Relaxed structures: F-43m AlSb(110) on I4/mmm La2O2Te(103)

4 cells of AlSb(110) on 3 of La2O2Te(103), with [1-11] along [3-3-1]; the film is strained by +3.1% and +0.1% in the plane and −0.6% along its normal. The learned potential PET-MAD placed the film on the substrate, for up to three pairs of terminations. DFT then relaxed up to 6 Å on each side of the interface, with the rest of the substrate held and the rest of the film rigid, and the same atoms of each slab alone.

The interface (44 Al, 42 La, 42 O, 44 Sb and 21 Te atoms), relaxed in r2SCAN+rVV10:
193
Lattice="-6.1695 -8.9872 0 6.1695 -8.9872 0 0 0 57.6" pbc="T T F"
O -2.055 -13.928 7.173
O 2.058 -13.928 7.173
O 0.001 -4.941 7.173
Te -2.063 -10.045 7.839
Te 2.049 -10.045 7.839
La -4.116 -7.216 7.843
La -0.003 -7.216 7.843
La 4.11 -7.216 7.843
Te -0.007 -1.058 7.839
La -0.006 -13.069 7.873
La -2.062 -4.082 7.873
La 2.051 -4.082 7.873
O -0.001 -15.304 8.588
O -2.057 -6.317 8.588
O 2.056 -6.317 8.588
O -4.112 -7.657 10.101
O 0.001 -7.657 10.101
O 4.114 -7.657 10.101
La -4.115 -9.977 10.707
La -0.002 -9.977 10.707
La 4.111 -9.977 10.707
Te -2.056 -12.877 10.783
Te 2.057 -12.877 10.783
Te 0 -3.889 10.783
La -0.001 -15.802 10.939
La -2.058 -6.815 10.939
La 2.055 -6.815 10.939
O -2.057 -9.073 11.564
O 2.056 -9.073 11.564
O 0 -0.086 11.564
O -4.113 -10.468 13.043
O 0 -10.468 13.043
O 4.113 -10.468 13.043
La 0 -12.749 13.718
La -2.057 -3.762 13.718
La 2.057 -3.762 13.718
Te -4.113 -6.681 13.791
Te 0 -6.681 13.791
Te 4.113 -6.681 13.791
La -2.056 -9.599 13.864
La 2.056 -9.599 13.864
La 0 -0.612 13.864
O -2.057 -11.88 14.539
O 2.057 -11.88 14.539
O 0 -2.893 14.539
O 0 -13.292 16.034
O -2.057 -4.305 16.034
O 2.057 -4.305 16.034
La 0 -15.573 16.709
La -2.057 -6.586 16.709
La 2.057 -6.586 16.709
Te -4.113 -9.504 16.782
Te 0 -9.504 16.782
Te 4.113 -9.504 16.782
La -2.057 -12.423 16.855
La 2.057 -12.423 16.855
La 0 -3.435 16.855
O -2.056 -14.704 17.529
O 2.057 -14.704 17.529
O 0 -5.716 17.529
O 0 -16.115 19.025
O -2.056 -7.128 19.025
O 2.056 -7.128 19.025
La -2.057 -9.409 19.7
La 2.057 -9.409 19.7
La 0 -0.422 19.7
Te 0 -12.328 19.773
La -4.113 -6.259 19.845
La 0 -6.259 19.845
La 4.113 -6.259 19.845
Te -2.056 -3.34 19.773
Te 2.057 -3.34 19.773
O -4.113 -8.54 20.52
O 0 -8.54 20.52
O 4.113 -8.54 20.52
O -2.07 -9.997 21.963
O 2.062 -9.925 22.033
O -0.005 -0.962 22.012
La 2.054 -12.22 22.642
La -2.099 -12.251 22.732
Te -2.053 -6.116 22.681
La 0.011 -3.236 22.723
Te -0.033 -15.134 22.835
La -4.094 -9.078 22.842
La -0.045 -9.08 22.834
La 4.13 -9.061 22.841
Te 2.073 -6.226 22.963
O -0.037 -11.377 23.44
O 4.12 -11.327 23.482
O -4.11 -11.378 23.554
O 2.005 -12.724 24.937
O 0.045 -3.744 25.042
O -2.116 -12.837 25.149
Te -2.092 -8.973 25.494
La -4.08 -6.034 25.601
La -0.006 -11.792 25.748
Te -6.066 -8.909 25.745
La -0.161 -6.048 25.692
La 4.084 -11.862 25.79
La -4.142 -11.755 25.919
La 4.01 -5.98 26.015
Te 1.986 -9.055 26.162
O -2.144 -5.154 26.178
O 0.263 -14.044 26.768
O 1.918 -5.066 26.988
Al 0.173 -13.888 28.58
Al 0.653 -9.314 28.648
Al 1.12 -5.026 28.63
Sb -1.094 -11.488 28.683
Al -5.832 -9.289 28.677
Sb -0.676 -7.04 28.685
Sb -0.546 -2.798 28.671
Sb -1.206 -16.142 28.851
Sb 2.202 -13.833 30.503
Sb -3.922 -9.235 30.633
Al 3.857 -11.684 30.711
Al -2.364 -7.017 30.721
Sb 2.298 -9.457 30.757
Al -2.437 -11.482 30.923
Sb 2.383 -4.82 30.919
Al 3.674 -7.156 31.075
Al 0.746 -13.818 32.832
Al 0.693 -9.351 32.912
Al -5.453 -9.336 32.879
Sb -0.835 -7.092 32.917
Al 0.65 -4.835 32.947
Sb -0.827 -2.591 32.926
Sb -0.743 -16.079 33.026
Sb -0.787 -11.577 32.982
Sb 2.26 -13.829 35.085
Al -2.397 -11.582 35.085
Al 3.773 -11.582 35.085
Sb -3.909 -9.335 35.085
Sb 2.26 -9.335 35.085
Al -2.397 -7.088 35.085
Al 3.773 -7.088 35.085
Sb 2.26 -4.842 35.085
Sb -0.824 -16.076 37.252
Al 0.688 -13.829 37.252
Sb -0.824 -11.582 37.252
Al -5.481 -9.335 37.252
Al 0.688 -9.335 37.252
Sb -0.824 -7.088 37.252
Al 0.688 -4.841 37.252
Sb -0.824 -2.595 37.252
Sb 2.26 -13.829 39.418
Al -2.397 -11.582 39.419
Al 3.773 -11.582 39.419
Sb -3.909 -9.335 39.418
Sb 2.26 -9.335 39.418
Al -2.397 -7.088 39.419
Al 3.773 -7.088 39.419
Sb 2.26 -4.842 39.418
Sb -0.824 -16.076 41.585
Al 0.688 -13.829 41.585
Sb -0.824 -11.582 41.585
Al -5.481 -9.335 41.585
Al 0.688 -9.335 41.585
Sb -0.824 -7.088 41.585
Al 0.688 -4.841 41.585
Sb -0.824 -2.595 41.585
Sb 2.26 -13.829 43.752
Al -2.397 -11.582 43.752
Al 3.773 -11.582 43.752
Sb -3.909 -9.335 43.752
Sb 2.26 -9.335 43.752
Al -2.397 -7.088 43.752
Al 3.773 -7.088 43.752
Sb 2.26 -4.842 43.752
Sb -0.843 -16.07 45.932
Al 0.673 -13.823 45.902
Sb -0.843 -11.576 45.932
Al -5.496 -9.33 45.902
Al 0.673 -9.33 45.902
Sb -0.843 -7.083 45.932
Al 0.673 -4.836 45.902
Sb -0.843 -2.589 45.932
Sb 2.294 -13.827 48.051
Sb -3.876 -9.334 48.051
Sb 2.294 -9.334 48.051
Sb 2.294 -4.84 48.051
Al -2.366 -11.58 48.164
Al 3.803 -11.58 48.164
Al -2.366 -7.087 48.164
Al 3.803 -7.086 48.164
Al 0.23 -13.823 49.698
Al 0.23 -9.329 49.698
Al 0.23 -4.835 49.698
Al 0.23 -0.342 49.698
Sb -0.995 -16.073 50.461
Sb -0.994 -11.579 50.461
Sb -0.994 -7.085 50.461
Sb -0.995 -2.592 50.461

The strained slab of F-43m AlSb(110) alone (44 Al and 44 Sb atoms), relaxed in r2SCAN+rVV10:
88
Lattice="-6.1695 -8.9872 0 6.1695 -8.9872 0 0 0 35.84" pbc="T T F"
Sb -1.05 -16.057 6.869
Sb -1.049 -11.564 6.87
Sb -1.049 -7.07 6.869
Sb -1.049 -2.576 6.869
Al 0.184 -13.811 7.637
Al 0.184 -9.317 7.637
Al 0.184 -4.823 7.636
Al 0.184 -0.33 7.637
Al -2.406 -11.564 9.181
Al 3.764 -11.564 9.181
Al -2.406 -7.07 9.181
Al 3.763 -7.07 9.181
Sb 2.25 -13.81 9.28
Sb -3.92 -9.317 9.28
Sb 2.25 -9.317 9.28
Sb 2.25 -4.823 9.28
Sb -0.885 -16.058 11.406
Al 0.636 -13.811 11.437
Sb -0.885 -11.564 11.406
Al -5.534 -9.317 11.437
Al 0.636 -9.317 11.437
Sb -0.885 -7.071 11.406
Al 0.635 -4.824 11.437
Sb -0.884 -2.577 11.406
Sb 2.217 -13.813 13.586
Al -2.44 -11.566 13.586
Al 3.73 -11.566 13.586
Sb -3.952 -9.319 13.586
Sb 2.217 -9.319 13.586
Al -2.44 -7.072 13.586
Al 3.73 -7.072 13.586
Sb 2.217 -4.826 13.586
Sb -0.868 -16.06 15.752
Al 0.645 -13.813 15.753
Sb -0.868 -11.566 15.752
Al -5.525 -9.319 15.753
Al 0.645 -9.319 15.753
Sb -0.868 -7.073 15.752
Al 0.645 -4.826 15.753
Sb -0.868 -2.579 15.752
Sb 2.217 -13.813 17.919
Al -2.44 -11.566 17.919
Al 3.73 -11.566 17.919
Sb -3.952 -9.319 17.919
Sb 2.217 -9.319 17.919
Al -2.44 -7.072 17.919
Al 3.73 -7.072 17.919
Sb 2.217 -4.826 17.919
Sb -0.868 -16.06 20.086
Al 0.645 -13.813 20.086
Sb -0.868 -11.566 20.086
Al -5.525 -9.319 20.086
Al 0.645 -9.319 20.086
Sb -0.868 -7.073 20.086
Al 0.645 -4.826 20.086
Sb -0.868 -2.579 20.086
Sb 2.217 -13.813 22.253
Al -2.44 -11.566 22.253
Al 3.73 -11.566 22.253
Sb -3.952 -9.319 22.253
Sb 2.217 -9.319 22.253
Al -2.44 -7.072 22.253
Al 3.73 -7.072 22.253
Sb 2.217 -4.826 22.253
Sb -0.886 -16.054 24.433
Al 0.63 -13.807 24.403
Sb -0.886 -11.56 24.433
Al -5.539 -9.314 24.403
Al 0.63 -9.314 24.403
Sb -0.886 -7.067 24.433
Al 0.63 -4.82 24.403
Sb -0.886 -2.573 24.433
Sb 2.251 -13.811 26.552
Sb -3.919 -9.318 26.552
Sb 2.251 -9.318 26.552
Sb 2.251 -4.824 26.552
Al -2.409 -11.564 26.665
Al 3.76 -11.564 26.665
Al -2.409 -7.071 26.665
Al 3.76 -7.071 26.665
Al 0.187 -13.807 28.199
Al 0.187 -9.313 28.199
Al 0.187 -4.82 28.199
Al 0.187 -0.326 28.199
Sb -1.038 -16.057 28.962
Sb -1.038 -11.563 28.962
Sb -1.038 -7.069 28.962
Sb -1.038 -2.576 28.962
